Relaxed structures: NaBaSF

A uniaxial stress strained NaBaSF along [001]. Positive strain is tensile. Indices refer to the conventional cell of the ordered crystal (P4/nmm). The atoms and the rest of the lattice relaxed, so that the only stress is the imposed one.

NaBaSF (P4/nmm), relaxed in r2SCAN+D3(BJ) (our DFT code):
{"group": "P4/nmm", "origin": 2, "cell": {"a": 4.293, "c": 9.614}, "sites": [["Ba", "2c", 0.25, 0.25, 0.6577], ["F", "2b", 0.25, 0.75, 0.5], ["Na", "2a", 0.25, 0.75, 0], ["S", "2c", 0.25, 0.25, 0.1783]]}

NaBaSF (P4/nmm), relaxed in TM (VASP):
{"group": "P4/nmm", "origin": 2, "cell": {"a": 4.308, "c": 9.546}, "sites": [["Ba", "2c", 0.25, 0.25, 0.6578], ["F", "2b", 0.25, 0.75, 0.5], ["Na", "2a", 0.25, 0.75, 0], ["S", "2c", 0.25, 0.25, 0.1803]]}

NaBaSF (P4/nmm), relaxed in PBEsol+D3(BJ) (SIESTA):
{"group": "P4/nmm", "origin": 2, "cell": {"a": 4.239, "c": 9.486}, "sites": [["Ba", "2c", 0.25, 0.25, 0.6588], ["F", "2b", 0.25, 0.75, 0.5], ["Na", "2a", 0.25, 0.75, 0], ["S", "2c", 0.25, 0.25, 0.1817]]}

NaBaSF (P4/nmm), +1.2% uniaxial strain along [001], relaxed in r2SCAN (our DFT code):
{"group": "P4/nmm", "origin": 2, "cell": {"a": 4.302, "c": 9.799}, "sites": [["Ba", "2c", 0.25, 0.25, 0.6566], ["F", "2b", 0.25, 0.75, 0.5], ["Na", "2a", 0.25, 0.75, 0], ["S", "2c", 0.25, 0.25, 0.1778]]}

NaBaSF (P4/nmm), +1.2% uniaxial strain along [001], relaxed in PBEsol (our DFT code):
{"group": "P4/nmm", "origin": 2, "cell": {"a": 4.258, "c": 9.725}, "sites": [["Ba", "2c", 0.25, 0.25, 0.6563], ["F", "2b", 0.25, 0.75, 0.5], ["Na", "2a", 0.25, 0.75, 0], ["S", "2c", 0.25, 0.25, 0.181]]}

NaBaSF (P4/nmm), +1.2% uniaxial strain along [001], relaxed in TM (VASP):
{"group": "P4/nmm", "origin": 2, "cell": {"a": 4.285, "c": 9.661}, "sites": [["Ba", "2c", 0.25, 0.25, 0.6579], ["F", "2b", 0.25, 0.75, 0.5], ["Na", "2a", 0.25, 0.75, 0], ["S", "2c", 0.25, 0.25, 0.1799]]}

NaBaSF (P4/nmm), +1.2% uniaxial strain along [001], relaxed in PBEsol+D3(BJ) (SIESTA):
{"group": "P4/nmm", "origin": 2, "cell": {"a": 4.224, "c": 9.601}, "sites": [["Ba", "2c", 0.25, 0.25, 0.6587], ["F", "2b", 0.25, 0.75, 0.5], ["Na", "2a", 0.25, 0.75, 0], ["S", "2c", 0.25, 0.25, 0.1813]]}

NaBaSF (P4/nmm), +2.4% uniaxial strain along [001], relaxed in r2SCAN (our DFT code):
{"group": "P4/nmm", "origin": 2, "cell": {"a": 4.288, "c": 9.916}, "sites": [["Ba", "2c", 0.25, 0.25, 0.6565], ["F", "2b", 0.25, 0.75, 0.5], ["Na", "2a", 0.25, 0.75, 0], ["S", "2c", 0.25, 0.25, 0.1775]]}

NaBaSF (P4/nmm), +2.4% uniaxial strain along [001], relaxed in PBEsol (our DFT code):
{"group": "P4/nmm", "origin": 2, "cell": {"a": 4.244, "c": 9.84}, "sites": [["Ba", "2c", 0.25, 0.25, 0.6562], ["F", "2b", 0.25, 0.75, 0.5], ["Na", "2a", 0.25, 0.75, 0], ["S", "2c", 0.25, 0.25, 0.1806]]}

NaBaSF (P4/nmm), +2.4% uniaxial strain along [001], relaxed in TM (VASP):
{"group": "P4/nmm", "origin": 2, "cell": {"a": 4.271, "c": 9.776}, "sites": [["Ba", "2c", 0.25, 0.25, 0.6578], ["F", "2b", 0.25, 0.75, 0.5], ["Na", "2a", 0.25, 0.75, 0], ["S", "2c", 0.25, 0.25, 0.1795]]}

NaBaSF (P4/nmm), +2.4% uniaxial strain along [001], relaxed in PBEsol+D3(BJ) (SIESTA):
{"group": "P4/nmm", "origin": 2, "cell": {"a": 4.21, "c": 9.714}, "sites": [["Ba", "2c", 0.25, 0.25, 0.6585], ["F", "2b", 0.25, 0.75, 0.5], ["Na", "2a", 0.25, 0.75, 0], ["S", "2c", 0.25, 0.25, 0.1809]]}

NaBaSF (P4/nmm), +3.6% uniaxial strain along [001], relaxed in r2SCAN (our DFT code):
{"group": "P4/nmm", "origin": 2, "cell": {"a": 4.274, "c": 10.032}, "sites": [["Ba", "2c", 0.25, 0.25, 0.6564], ["F", "2b", 0.25, 0.75, 0.5], ["Na", "2a", 0.25, 0.75, 0], ["S", "2c", 0.25, 0.25, 0.1771]]}

NaBaSF (P4/nmm), +3.6% uniaxial strain along [001], relaxed in PBEsol (our DFT code):
{"group": "P4/nmm", "origin": 2, "cell": {"a": 4.23, "c": 9.955}, "sites": [["Ba", "2c", 0.25, 0.25, 0.656], ["F", "2b", 0.25, 0.75, 0.5], ["Na", "2a", 0.25, 0.75, 0], ["S", "2c", 0.25, 0.25, 0.1803]]}

NaBaSF (P4/nmm), +3.6% uniaxial strain along [001], relaxed in r2SCAN+D3(BJ) (our DFT code):
{"group": "P4/nmm", "origin": 2, "cell": {"a": 4.249, "c": 9.96}, "sites": [["Ba", "2c", 0.25, 0.25, 0.6573], ["F", "2b", 0.25, 0.75, 0.5], ["Na", "2a", 0.25, 0.75, 0], ["S", "2c", 0.25, 0.25, 0.1773]]}

NaBaSF (P4/nmm), +3.6% uniaxial strain along [001], relaxed in TM (VASP):
{"group": "P4/nmm", "origin": 2, "cell": {"a": 4.257, "c": 9.89}, "sites": [["Ba", "2c", 0.25, 0.25, 0.6576], ["F", "2b", 0.25, 0.75, 0.5], ["Na", "2a", 0.25, 0.75, 0], ["S", "2c", 0.25, 0.25, 0.1791]]}

NaBaSF (P4/nmm), +3.6% uniaxial strain along [001], relaxed in PBEsol+D3(BJ) (SIESTA):
{"group": "P4/nmm", "origin": 2, "cell": {"a": 4.196, "c": 9.828}, "sites": [["Ba", "2c", 0.25, 0.25, 0.6583], ["F", "2b", 0.25, 0.75, 0.5], ["Na", "2a", 0.25, 0.75, 0], ["S", "2c", 0.25, 0.25, 0.1805]]}

NaBaSF (P4/nmm), +3.6% uniaxial strain along [001], other dimensions held, relaxed in r2SCAN (our DFT code):
{"group": "P4/nmm", "origin": 2, "cell": {"a": 4.318, "c": 10.032}, "sites": [["Ba", "2c", 0.25, 0.25, 0.6553], ["F", "2b", 0.25, 0.75, 0.5], ["Na", "2a", 0.25, 0.75, 0], ["S", "2c", 0.25, 0.25, 0.1771]]}

NaBaSF (P4/nmm), +3.6% uniaxial strain along [001], other dimensions held, relaxed in PBEsol (our DFT code):
{"group": "P4/nmm", "origin": 2, "cell": {"a": 4.273, "c": 9.955}, "sites": [["Ba", "2c", 0.25, 0.25, 0.6549], ["F", "2b", 0.25, 0.75, 0.5], ["Na", "2a", 0.25, 0.75, 0], ["S", "2c", 0.25, 0.25, 0.1802]]}

NaBaSF (P4/nmm), +3.6% uniaxial strain along [001], other dimensions held, relaxed in TM (VASP):
{"group": "P4/nmm", "origin": 2, "cell": {"a": 4.308, "c": 9.89}, "sites": [["Ba", "2c", 0.25, 0.25, 0.6563], ["F", "2b", 0.25, 0.75, 0.5], ["Na", "2a", 0.25, 0.75, 0], ["S", "2c", 0.25, 0.25, 0.1791]]}

NaBaSF (P4/nmm), +3.6% uniaxial strain along [001], other dimensions held, relaxed in PBEsol+D3(BJ) (SIESTA):
{"group": "P4/nmm", "origin": 2, "cell": {"a": 4.239, "c": 9.828}, "sites": [["Ba", "2c", 0.25, 0.25, 0.6572], ["F", "2b", 0.25, 0.75, 0.5], ["Na", "2a", 0.25, 0.75, 0], ["S", "2c", 0.25, 0.25, 0.1805]]}
